Relaxed structures: P63mc ZnO(0001)A on R3m MoS2(0001)

4 cells of ZnO(0001)A on 4 of MoS2(0001), with [1-210] along [1-210]; the film is strained by −1.7% and −1.7% in the plane and +1.6% along its normal. The learned potential PET-MAD placed the film on the substrate, for up to three pairs of terminations. DFT then relaxed up to 6 Å on each side of the interface, with the rest of the substrate held and the rest of the film rigid, and the same atoms of each slab alone.

The strained slab of P63mc ZnO(0001)A alone (36 O and 36 Zn atoms), relaxed in r2SCAN+rVV10:
72
Lattice="6.3551 0 0 -3.1776 5.5037 0 0 0 35.84" pbc="T T F"
Zn 4.702 0.716 6.751
Zn 1.453 1.031 6.752
Zn 3.35 3.686 6.751
O -0.176 1.836 7.034
O 3.168 1.811 7.029
O 1.641 4.405 7.033
O -1.494 4.695 7.034
Zn -0.062 1.853 8.979
Zn 1.566 4.49 8.977
Zn -1.532 4.582 8.978
Zn 3.169 1.808 9.102
O 4.745 0.845 9.686
O 1.547 0.923 9.687
O -0.009 3.642 9.727
O 3.213 3.655 9.686
Zn 1.578 0.887 11.66
Zn 4.755 0.887 11.66
Zn -0.011 3.639 11.66
Zn 3.167 3.639 11.66
O -0.011 1.804 12.338
O 3.167 1.804 12.338
O -1.6 4.556 12.338
O 1.578 4.556 12.338
Zn -0.011 1.804 14.303
Zn 3.167 1.804 14.303
Zn -1.6 4.556 14.303
Zn 1.578 4.556 14.303
O 1.578 0.887 14.982
O 4.755 0.887 14.982
O -0.011 3.639 14.982
O 3.167 3.639 14.982
Zn 1.578 0.887 16.946
Zn 4.755 0.887 16.946
Zn -0.011 3.639 16.946
Zn 3.167 3.639 16.946
O -0.011 1.804 17.625
O 3.167 1.804 17.625
O -1.6 4.556 17.625
O 1.578 4.556 17.625
Zn -0.011 1.804 19.59
Zn 3.167 1.804 19.59
Zn -1.6 4.556 19.59
Zn 1.578 4.556 19.59
O 1.578 0.887 20.268
O 4.755 0.887 20.268
O -0.011 3.639 20.268
O 3.167 3.639 20.268
Zn 1.578 0.887 22.233
Zn 4.755 0.887 22.233
Zn -0.011 3.639 22.233
Zn 3.167 3.639 22.233
O -0.011 1.804 22.912
O 3.167 1.804 22.912
O -1.6 4.556 22.912
O 1.578 4.556 22.912
Zn 3.166 1.803 24.839
Zn -0.011 1.852 24.887
Zn -1.559 4.531 24.888
Zn 1.538 4.53 24.888
O 1.573 0.886 25.481
O 4.757 0.886 25.481
O 3.167 3.641 25.485
O -0.011 3.639 25.73
Zn 1.68 0.949 27.418
Zn 4.647 0.948 27.418
Zn 3.166 3.518 27.424
Zn -0.01 3.64 27.82
O -0.014 1.703 28.236
O 3.164 1.803 28.161
O -1.69 4.608 28.237
O 1.668 4.611 28.237
Zn 3.168 5.477 29.099

The interface (16 Mo, 36 O, 32 S and 36 Zn atoms), relaxed in r2SCAN+rVV10:
120
Lattice="6.3551 0 0 -3.1776 5.5037 0 0 0 60.48" pbc="T T F"
S 1.587 0.926 7.32
S 4.764 0.926 7.32
S -0.002 3.678 7.32
S 3.175 3.678 7.32
Mo -0.002 0.008 8.875
Mo 3.175 0.008 8.875
Mo -1.591 2.76 8.875
Mo 1.586 2.76 8.875
S 1.587 0.927 10.429
S 4.764 0.927 10.429
S -0.002 3.679 10.429
S 3.176 3.679 10.429
S 0 0 13.464
S 3.178 0 13.464
S -1.589 2.752 13.464
S 1.589 2.752 13.464
Mo 0 1.835 15.018
Mo 3.178 1.835 15.018
Mo -1.589 4.586 15.018
Mo 1.589 4.586 15.018
S 0 0 16.573
S 3.178 0 16.573
S -1.589 2.752 16.573
S 1.589 2.752 16.573
S 0 1.835 19.666
S 3.178 1.835 19.666
S -1.589 4.586 19.666
S 1.589 4.586 19.666
Mo 1.589 0.917 21.221
Mo 4.766 0.917 21.221
Mo 0 3.669 21.221
Mo 3.178 3.669 21.221
S 0 1.835 22.776
S 3.178 1.835 22.776
S -1.589 4.586 22.776
S 1.589 4.586 22.776
S 1.677 2.703 25.683
S 0.004 0 25.889
S 3.218 0 25.863
S -1.566 2.721 25.863
Mo 3.124 1.868 27.421
Mo 0.156 1.967 27.363
Mo 1.555 4.389 27.363
Mo -1.528 4.554 27.412
S 6.282 0.045 28.653
S -1.542 2.725 28.981
S 0.048 5.48 28.981
S 1.653 2.717 29.115
O 6.077 0.164 30.159
Zn -1.097 2.444 31.429
Zn 0.515 5.238 31.429
Zn 2.024 2.505 31.497
Zn -2.672 5.216 31.875
O 3.638 1.573 32.093
O -1.044 4.276 32.147
O 0.465 1.624 32.267
O 2.007 4.295 32.266
Zn 3.666 1.557 34.102
Zn 0.487 1.582 34.233
Zn -1.068 4.289 34.162
Zn 2.054 4.297 34.232
O -1.128 2.471 34.83
O 2.103 2.459 34.841
O -2.672 5.216 34.806
O 0.477 5.25 34.83
Zn -1.093 2.469 36.802
Zn 2.085 2.469 36.802
Zn -2.681 5.221 36.802
Zn 0.496 5.221 36.802
O 0.496 1.552 37.481
O 3.674 1.552 37.481
O -1.093 4.303 37.481
O 2.085 4.303 37.481
Zn 0.496 1.552 39.445
Zn 3.674 1.552 39.445
Zn -1.093 4.304 39.445
Zn 2.085 4.304 39.445
O -1.093 2.469 40.124
O 2.085 2.469 40.124
O -2.681 5.221 40.124
O 0.496 5.221 40.124
Zn -1.093 2.469 42.089
Zn 2.085 2.469 42.089
Zn -2.681 5.221 42.089
Zn 0.496 5.221 42.089
O 0.496 1.552 42.767
O 3.674 1.552 42.767
O -1.093 4.303 42.767
O 2.085 4.303 42.767
Zn 0.496 1.552 44.732
Zn 3.674 1.552 44.732
Zn -1.093 4.304 44.732
Zn 2.085 4.304 44.732
O -1.093 2.469 45.411
O 2.085 2.469 45.411
O -2.681 5.221 45.411
O 0.496 5.221 45.411
Zn -1.093 2.469 47.376
Zn 2.085 2.469 47.376
Zn -2.681 5.221 47.376
Zn 0.496 5.221 47.376
O 0.496 1.552 48.054
O 3.674 1.552 48.054
O -1.093 4.303 48.054
O 2.085 4.303 48.054
Zn 0.494 1.549 50.011
Zn 3.672 1.534 50.016
Zn -1.08 4.312 50.018
Zn 2.069 4.313 50.018
O -1.083 2.463 50.705
O 2.073 2.464 50.7
O -2.683 5.232 50.709
O 0.495 5.222 50.662
Zn -1.314 2.594 52.643
Zn 2.299 2.594 52.64
Zn -2.686 4.975 52.651
Zn 0.492 5.222 52.704
O 3.67 1.522 53.264
O -1.069 4.321 53.259
O 2.054 4.32 53.258

The strained slab of P63mc ZnO(0001)A alone (36 O and 36 Zn atoms), relaxed in r2SCAN+rVV10:
72
Lattice="6.3551 0 0 -3.1776 5.5037 0 0 0 36" pbc="T T F"
O 5.31 0.605 6.511
Zn -1.045 2.268 7.57
Zn -2.781 5.276 7.569
Zn 0.692 5.276 7.57
O -1.045 4.273 8.019
Zn 2.132 2.438 8.244
O 0.547 1.522 8.527
O 3.718 1.523 8.527
O 2.133 4.27 8.527
Zn -1.046 4.271 10.112
Zn 0.514 1.502 10.469
Zn 3.749 1.502 10.469
Zn 2.132 4.305 10.469
O -1.046 2.508 11.042
O -2.572 5.152 11.042
O 0.481 5.152 11.042
O 2.131 2.437 11.077
Zn -1.046 2.434 13.013
Zn 2.131 2.434 13.013
Zn -2.635 5.186 13.013
Zn 0.543 5.186 13.013
O 0.543 1.516 13.692
O 3.72 1.516 13.692
O -1.046 4.268 13.692
O 2.131 4.268 13.692
Zn 0.542 1.517 15.657
Zn 3.72 1.517 15.657
Zn -1.046 4.268 15.657
Zn 2.131 4.268 15.657
O -1.046 2.434 16.335
O 2.131 2.434 16.335
O -2.635 5.186 16.335
O 0.542 5.186 16.335
Zn -1.046 2.434 18.3
Zn 2.131 2.434 18.3
Zn -2.635 5.186 18.3
Zn 0.543 5.186 18.3
O 0.543 1.516 18.979
O 3.72 1.516 18.979
O -1.046 4.268 18.979
O 2.131 4.268 18.979
Zn 0.542 1.517 20.943
Zn 3.72 1.517 20.943
Zn -1.046 4.268 20.943
Zn 2.131 4.268 20.943
O -1.046 2.434 21.622
O 2.131 2.434 21.622
O -2.635 5.186 21.622
O 0.542 5.186 21.622
Zn -1.046 2.434 23.587
Zn 2.131 2.434 23.587
Zn -2.635 5.186 23.587
Zn 0.543 5.186 23.587
O 0.543 1.516 24.265
O 3.72 1.516 24.265
O -1.046 4.268 24.265
O 2.131 4.268 24.265
Zn 0.54 1.514 26.222
Zn 3.719 1.499 26.228
Zn -1.034 4.277 26.23
Zn 2.116 4.278 26.229
O -1.037 2.428 26.916
O 2.12 2.429 26.912
O -2.636 5.197 26.92
O 0.541 5.187 26.873
Zn -1.267 2.559 28.854
Zn 2.345 2.559 28.851
Zn -2.639 4.94 28.862
Zn 0.539 5.187 28.915
O 3.716 1.486 29.475
O -1.022 4.286 29.47
O 2.101 4.285 29.469
